Relaxed structures from a DFT study of a Si vacancy near the interface of SiO2 on the polar faces of 4H-SiC (model 4)

They can include metastable forms and reference structures, such as a clean host or a free molecule. Learned potentials proposed many of the starting structures, and made any amorphous part.

A periodic cell (C184H16O124Si235, charge -3, net moment 1 μB), relaxed in HSE06:
559
Lattice="10.6704 11.089 0 -11.524 11.089 0 -0.2095 -0.4619 25.8273" pbc="T T T"
C -0.885 9.212 0.572
C -1.306 20.3 0.551
C 0.763 3.331 0.728
C -2.214 4.124 0.666
C -3.924 9.96 0.691
C 7.174 9.961 0.666
C -9.882 11.492 0.71
C 1.216 11.48 0.74
C -1.788 12.214 0.743
C 9.315 12.219 0.709
C -4.816 13.005 0.71
C 6.283 13.005 0.711
C 0.333 14.419 0.737
C -2.642 15.217 0.67
C -0.462 17.37 0.746
C 1.757 19.639 0.743
C 2.946 5.532 0.804
C -0.041 6.282 0.786
C -3.051 7.03 0.816
C 5.066 7.736 0.85
C 2.181 8.561 0.783
C -6.926 10.659 0.764
C 4.18 10.662 0.764
C -5.6 15.802 0.832
C 5.495 15.802 0.832
C 2.52 16.618 0.802
C -3.493 18.124 0.774
C -6.029 7.736 0.853
C -7.754 13.659 0.856
C 3.343 13.66 0.857
Si 8.931 10.446 1.242
Si 1.683 6.787 1.333
Si -1.329 7.518 1.334
Si 0.804 9.744 1.335
Si -2.184 10.461 1.276
Si -5.22 11.236 1.275
Si 5.9 11.23 1.281
Si -3.076 13.471 1.323
Si 8.033 13.451 1.319
Si 1.242 17.885 1.325
Si 0.351 1.594 1.363
Si 2.481 3.811 1.382
Si -0.501 4.566 1.362
Si -3.472 5.302 1.401
Si 4.649 6.004 1.39
Si -4.333 8.238 1.407
Si 6.781 8.239 1.399
Si -8.193 11.922 1.414
Si 2.924 11.928 1.402
Si -0.079 12.702 1.373
Si 2.05 14.909 1.383
Si -0.93 15.685 1.376
Si -3.895 16.414 1.408
Si 4.214 17.095 1.389
Si -1.762 18.6 1.36
Si 0.389 20.832 1.364
Si -7.282 8.965 1.549
Si 3.844 8.967 1.541
Si -6.084 14.148 1.546
Si 5.02 14.143 1.545
C -10.138 9.777 3.142
C 8.764 10.593 3.094
C -1.812 18.463 3.147
C 0.373 1.6 3.245
C 1.663 6.79 3.241
C -1.328 7.523 3.237
C 0.795 9.72 3.234
C -2.185 10.459 3.197
C -5.172 11.215 3.209
C 5.911 11.212 3.212
C -3.053 13.439 3.23
C 8.049 13.447 3.228
C 1.234 17.88 3.229
C 2.491 3.816 3.276
C -0.491 4.559 3.253
C -3.47 5.295 3.285
C 4.651 6.014 3.286
C 6.77 8.248 3.277
C -4.309 8.253 3.286
C 2.925 11.932 3.287
C -8.154 11.964 3.294
C -0.06 12.677 3.255
C 2.067 14.898 3.276
C -0.905 15.628 3.259
C -3.927 16.37 3.288
C 4.233 17.101 3.285
C -7.268 8.97 3.376
C 3.806 8.983 3.371
C 5.055 14.144 3.374
C -6.047 14.15 3.374
Si -1.775 12.197 3.849
Si -0.521 17.436 3.833
Si 0.786 3.31 3.878
Si -2.19 4.058 3.885
Si 2.935 5.538 3.879
Si -0.049 6.287 3.86
Si -3.032 7.024 3.886
Si -6.009 7.743 3.926
Si 5.098 7.738 3.925
Si 2.079 8.496 3.898
Si -0.914 9.239 3.861
Si -3.898 9.986 3.857
Si 7.218 9.96 3.863
Si -6.882 10.721 3.899
Si 4.231 10.724 3.908
Si -9.887 11.393 3.853
Si 1.215 11.448 3.879
Si 9.347 12.172 3.853
Si -4.745 12.922 3.894
Si 6.364 12.911 3.895
Si -7.759 13.66 3.925
Si 3.333 13.663 3.923
Si 0.354 14.414 3.88
Si -2.616 15.168 3.877
Si -5.596 15.882 3.926
Si 5.498 15.886 3.925
Si 2.489 16.646 3.87
Si -3.407 18.127 3.861
Si 1.596 19.624 3.868
C -0.486 17.377 5.747
C 0.787 3.318 5.766
C -2.188 4.055 5.774
C 2.931 5.542 5.766
C -0.056 6.282 5.754
C -3.038 7.018 5.775
C -6.018 7.75 5.801
C 5.076 7.752 5.8
C 2.072 8.5 5.779
C -0.913 9.242 5.755
C -3.895 9.984 5.758
C 7.201 9.98 5.76
C -6.873 10.722 5.787
C 4.224 10.721 5.79
C -9.877 11.453 5.762
C 1.22 11.451 5.768
C -1.772 12.191 5.752
C 9.33 12.19 5.752
C -4.743 12.925 5.785
C 6.359 12.921 5.786
C -7.747 13.669 5.801
C 3.351 13.664 5.797
C 0.363 14.407 5.768
C -2.617 15.146 5.773
C -5.6 15.887 5.802
C 5.502 15.885 5.799
C 2.503 16.632 5.761
C -3.469 18.108 5.77
C 1.642 19.592 5.771
C -1.347 20.337 5.941
Si -0.913 2.808 6.397
Si 1.222 5.039 6.378
Si -1.761 5.778 6.389
Si -4.75 6.522 6.413
Si 3.365 7.263 6.396
Si 0.365 8.006 6.389
Si -2.622 8.749 6.386
Si -5.603 9.486 6.405
Si 5.515 9.485 6.408
Si -8.605 10.222 6.384
Si 2.512 10.228 6.396
Si -0.49 10.968 6.385
Si -3.469 11.699 6.405
Si 7.644 11.684 6.402
Si -6.456 12.436 6.413
Si 4.651 12.438 6.415
Si -9.46 13.163 6.391
Si 1.639 13.186 6.398
Si -1.342 13.92 6.395
Si 6.783 14.646 6.412
Si -4.314 14.656 6.409
Si -7.309 15.393 6.397
Si 3.78 15.401 6.391
Si 0.781 16.152 6.367
Si -2.184 16.89 6.378
Si -5.156 17.615 6.407
Si 2.916 18.366 6.384
Si -0.098 19.132 6.367
Si -3 19.844 6.375
Si -0.92 22.008 6.373
C -0.049 -0.083 8.304
C 2.076 2.106 8.286
C -0.913 2.825 8.307
C -3.887 3.561 8.313
C 1.223 5.045 8.267
C -1.766 5.781 8.284
C -4.757 6.52 8.3
C 6.334 6.518 8.3
C -7.733 7.262 8.281
C 3.359 7.262 8.286
C 0.364 8.009 8.285
C -2.623 8.748 8.284
C 8.442 8.737 8.306
C -5.596 9.486 8.311
C 5.495 9.487 8.313
C -8.588 10.229 8.29
C 2.51 10.229 8.29
C -0.486 10.973 8.282
C -3.469 11.698 8.307
C 7.632 11.694 8.311
C -6.448 12.434 8.313
C 4.65 12.434 8.313
C 1.647 13.189 8.286
C -1.339 13.909 8.306
C -4.314 14.651 8.313
C -7.306 15.39 8.28
C 3.792 15.389 8.274
C 0.798 16.129 8.263
C -2.193 16.871 8.285
C -0.04 19.076 8.301
Si -1.344 20.341 8.829
Si -1.333 1.094 8.94
Si 0.794 3.329 8.91
Si -2.177 4.057 8.93
Si -5.18 4.789 8.906
Si 2.936 5.525 8.877
Si -0.055 6.268 8.881
Si -3.054 7.014 8.888
Si -6.04 7.761 8.912
Si 5.065 7.761 8.914
Si -9.02 8.494 8.889
Si 2.084 8.498 8.889
Si -0.918 9.252 8.89
Si -3.892 9.98 8.933
Si 7.21 9.969 8.938
Si -6.89 10.708 8.932
Si 4.217 10.708 8.935
Si -9.873 11.472 8.892
Si 1.229 11.47 8.888
Si -1.771 12.188 8.934
Si -4.746 12.932 8.937
Si 6.36 12.923 8.937
Si -7.739 13.669 8.891
Si 3.363 13.67 8.89
Si 0.367 14.426 8.909
Si -2.605 15.157 8.927
Si -5.606 15.882 8.906
Si 2.505 16.619 8.87
Si -0.477 17.364 8.88
Si -3.484 18.109 8.891
C 2.939 5.511 10.747
C 2.512 16.601 10.744
C 0.792 3.34 10.815
C -2.174 4.064 10.841
C -5.187 4.785 10.795
C -0.05 6.268 10.757
C -3.06 7.014 10.76
C -6.039 7.765 10.815
C 5.057 7.764 10.816
C -9.01 8.497 10.776
C 2.082 8.495 10.77
C -0.912 9.257 10.772
C -3.886 9.981 10.841
C 7.205 9.984 10.85
C -6.881 10.704 10.848
C 4.213 10.705 10.848
C -9.855 11.484 10.771
C 1.235 11.482 10.762
C -1.776 12.18 10.847
C -4.742 12.931 10.841
C 6.353 12.933 10.842
C -7.73 13.663 10.768
C 3.365 13.664 10.765
C 0.365 14.429 10.813
C -2.601 15.151 10.841
C -5.612 15.872 10.797
C -0.479 17.353 10.763
C -3.488 18.096 10.769
C -1.339 20.347 10.755
C -1.353 1.095 10.856
Si 1.669 6.747 11.343
Si -1.335 7.512 11.318
Si -10.293 9.754 11.342
Si 0.812 9.756 11.349
Si 1.238 17.84 11.341
Si -1.76 18.608 11.31
Si 0.368 1.603 11.405
Si 2.525 3.784 11.406
Si -3.484 5.287 11.407
Si -6.474 6.027 11.385
Si 4.628 6.025 11.387
Si -4.323 8.252 11.423
Si 6.779 8.252 11.424
Si -8.156 11.968 11.43
Si 2.941 11.97 11.425
Si -0.059 12.697 11.403
Si -6.054 14.147 11.437
Si 5.043 14.147 11.436
Si 2.097 14.877 11.404
Si -3.909 16.377 11.411
Si -2.612 2.343 11.488
Si -0.469 4.581 11.487
Si -7.338 8.977 11.476
Si 3.763 8.975 11.475
Si -2.183 10.446 11.511
Si 8.919 10.441 11.503
Si -5.172 11.208 11.474
Si 5.928 11.209 11.478
Si -3.039 13.435 11.483
Si -0.897 15.674 11.488
C -1.342 7.51 13.136
C -1.768 18.601 13.134
C 1.705 6.694 13.186
C -10.247 9.805 13.192
C 0.853 9.805 13.192
C 1.278 17.782 13.187
C 0.352 1.613 13.267
C 2.644 3.661 13.312
C -3.524 5.275 13.293
C -6.493 6.03 13.259
C 4.606 6.029 13.261
C -4.315 8.244 13.317
C 6.782 8.244 13.32
C 2.978 12.129 13.345
C -0.074 12.701 13.264
C 2.216 14.751 13.309
C -3.95 16.361 13.297
C -2.632 2.361 13.415
C -5.172 11.21 13.379
C 5.922 11.213 13.382
C -8.115 12.127 13.351
C -3.056 13.447 13.411
C -6.214 14.098 13.359
C 4.881 14.1 13.357
C -0.439 4.611 13.497
C -7.361 8.976 13.457
C 3.735 8.975 13.454
C -2.172 10.411 13.543
C 8.923 10.411 13.547
C -0.867 15.698 13.499
Si -2.993 7.015 13.807
C -7.742 13.664 13.774
C 3.353 13.666 13.77
Si -3.416 18.104 13.807
Si -5.279 4.774 13.878
Si 2.939 5.457 13.86
Si 0.009 6.48 13.918
Si -6.008 7.709 13.917
Si 5.092 7.707 13.918
Si 1.906 8.425 13.91
Si -0.741 9.104 13.924
Si -9.852 11.511 13.856
Si 1.246 11.513 13.855
Si 0.439 14.374 13.95
Si -5.704 15.862 13.88
Si 2.51 16.548 13.859
Si -0.419 17.571 13.917
Si 1.476 19.515 13.91
Si -1.169 20.194 13.924
Si -1.314 1.105 13.992
Si 0.867 3.283 13.951
Si -2.226 4.115 14.011
Si -6.907 10.757 13.963
Si 4.188 10.758 13.96
Si -1.74 12.196 13.991
Si -4.79 12.95 13.998
Si 6.305 12.952 13.999
Si -2.651 15.204 14.012
Si -3.959 9.937 14.055
Si 7.137 9.937 14.056
H -7.76 13.681 14.865
H 3.334 13.68 14.861
C 0.389 8.014 15.132
C -0.039 19.102 15.133
O -2.657 6.982 15.421
O -3.082 18.066 15.422
O -5.438 4.896 15.51
O 2.814 5.432 15.495
O -5.73 7.499 15.535
O 5.362 7.497 15.536
O -10.024 11.537 15.508
O 1.074 11.533 15.505
O -5.87 15.983 15.512
O 2.392 16.513 15.496
O -1.04 1.212 15.627
O 0.887 3.019 15.598
O -2.479 4.357 15.639
O -6.851 10.672 15.61
O 4.231 10.673 15.605
O -1.464 12.297 15.625
O -4.6 13.006 15.632
O 6.49 13.011 15.634
O 0.463 14.104 15.596
O -2.907 15.44 15.641
O -4.341 9.856 15.685
O 6.743 9.859 15.687
Si 0.471 1.538 16.158
H 0.393 8.072 16.212
Si 0.046 12.625 16.157
H -0.035 19.16 16.214
Si -2.639 5.751 16.475
Si -5.49 6.201 16.485
Si 5.607 6.2 16.486
Si -3.065 16.836 16.476
Si -5.656 10.208 16.604
Si 5.426 10.21 16.601
Si 2.897 5.489 17.1
Si 2.469 16.579 17.101
Si -4.806 12.929 17.225
Si 6.283 12.93 17.227
O -4.055 6.023 17.276
O -4.483 17.109 17.275
O -1.321 5.754 17.4
O -1.748 16.835 17.403
O 1.442 6.089 17.523
O -6.794 6.259 17.453
O 4.303 6.258 17.455
O 1.013 17.176 17.518
O -5.277 11.439 17.568
O 5.8 11.442 17.565
O -6.009 13.941 17.569
O 5.088 13.95 17.574
O 0.564 1.459 17.749
O 4.83 9.202 17.749
O 0.142 12.543 17.747
O -6.241 9.201 17.757
O 3.196 4.106 17.886
O 2.769 15.199 17.893
Si -0.023 6.213 18.225
O -3.52 13.106 18.209
O 7.57 13.1 18.209
Si -0.45 17.298 18.226
O -0.341 7.771 18.557
Si -7.057 14.518 18.643
Si 4.041 14.524 18.65
O -0.77 18.856 18.555
O -0.595 10.386 19.125
O -1.016 21.469 19.118
Si 0.238 0.873 19.212
Si -0.186 11.967 19.213
Si -6.524 9.619 19.311
Si 4.572 9.616 19.308
O 0.045 5.254 19.547
O -7.591 10.825 19.478
O 3.515 10.829 19.494
O -7.778 13.372 19.473
O 3.323 13.375 19.478
O -0.377 16.341 19.548
Si -0.022 8.956 19.609
Si -0.446 20.039 19.607
O -9.516 9 19.745
O -6.129 15.398 19.659
O 4.969 15.402 19.669
O -0.997 1.755 19.797
O 1.577 9.012 19.753
O -1.416 12.857 19.794
Si -3.036 13.047 19.771
Si 8.054 13.041 19.77
O -5.147 9.984 20.015
O 5.97 9.958 19.979
O -9.939 12.035 20.11
O 1.161 12.035 20.11
O 2.241 6.475 20.227
O -7.077 8.357 20.167
O 4.014 8.364 20.179
Si -8.321 12.067 20.201
Si 2.779 12.071 20.206
O 1.826 17.554 20.218
O -3.184 3.364 20.373
O -3.613 14.453 20.374
Si -8.572 8.015 20.614
Si 2.518 8.025 20.622
O -3.578 11.838 20.718
O 7.495 11.839 20.715
Si 1.076 5.466 20.759
Si -5.086 14.984 20.846
Si 0.655 16.556 20.761
O -2.848 9.274 20.942
Si 6.014 14.981 20.851
O 8.261 9.291 20.95
O -0.534 8.496 21.072
Si -4.041 10.336 21.096
Si 7.049 10.329 21.084
O -0.957 19.584 21.069
O 1.79 4.166 21.405
O 1.364 15.252 21.407
O -5.733 13.708 21.586
O 5.372 13.7 21.587
O -2.516 6.758 21.742
O -2.947 17.858 21.737
Si -1.943 8.267 21.81
O -7.878 12.197 21.761
O 3.213 12.205 21.769
O -4.966 16.246 21.838
Si -2.364 19.366 21.818
O -4.535 5.15 21.853
O 0.383 6.195 22.023
O -0.03 17.291 22.021
O -8.942 8.209 22.186
O 2.132 8.214 22.195
Si -6.953 13.274 22.532
Si 4.147 13.281 22.531
O -4.543 10.066 22.613
O 6.503 10.052 22.584
Si -3.606 6.107 22.76
Si -4.034 17.2 22.751
Si 2.423 4.376 22.906
O -7.75 14.622 22.938
O 3.365 14.638 22.927
Si 2.002 15.467 22.905
Si 1.377 7.031 23.028
Si 0.959 18.133 23.034
O 2.594 5.958 23.289
O 2.165 17.043 23.297
O -4.463 7.381 23.37
O 6.612 7.376 23.353
O -1.895 8.58 23.407
O -2.327 19.68 23.407
Si 6.211 8.935 23.736
Si -4.857 8.946 23.755
O -2.869 5.171 23.894
O 4.604 9.024 23.95
O -6.315 12.667 23.89
O 4.776 12.671 23.895
O -3.302 16.254 23.877
O -6.456 9.049 23.964
O 1.004 1.445 24.11
O -0.98 3.259 24.113
O 1.454 3.935 24.086
O -11.114 10.078 24.07
O -0.012 10.059 24.099
O 0.54 12.514 24.141
O -3.871 13.647 24.08
O 7.221 13.647 24.072
O -1.405 14.358 24.116
O 1.054 14.986 24.086
O 0.324 7.471 24.171
O -8.557 10.734 24.16
O 2.535 10.748 24.174
O -0.101 18.584 24.154
Si -0.72 8.686 24.538
Si -1.149 19.794 24.547
Si -2.446 3.732 24.608
Si -2.875 14.832 24.614
Si 0.47 2.843 24.716
Si -10.053 11.102 24.704
Si 1.041 11.098 24.719
Si 0.037 13.938 24.727
Si -7.641 9.615 24.907
Si 3.456 9.624 24.91
Si -5.254 13.381 24.896
Si 5.845 13.375 24.897
O 6.984 9.454 25.048
O -4.059 9.438 25.073
O -8.62 8.296 25.196
O 2.436 8.337 25.235
O -5.784 14.932 25.253
O 5.322 14.931 25.255
H 9.13 11.8 25.44
H 2.771 5.078 25.542
H -0.251 5.806 25.52
H -1.987 11.768 25.472
H 2.349 16.161 25.54
H -0.648 16.875 25.481
H -3.785 17.661 25.516
H -3.299 6.561 25.553
H -6.301 7.281 25.589
H 4.792 7.278 25.586
H -7.9 13.207 25.592
H 3.202 13.208 25.593
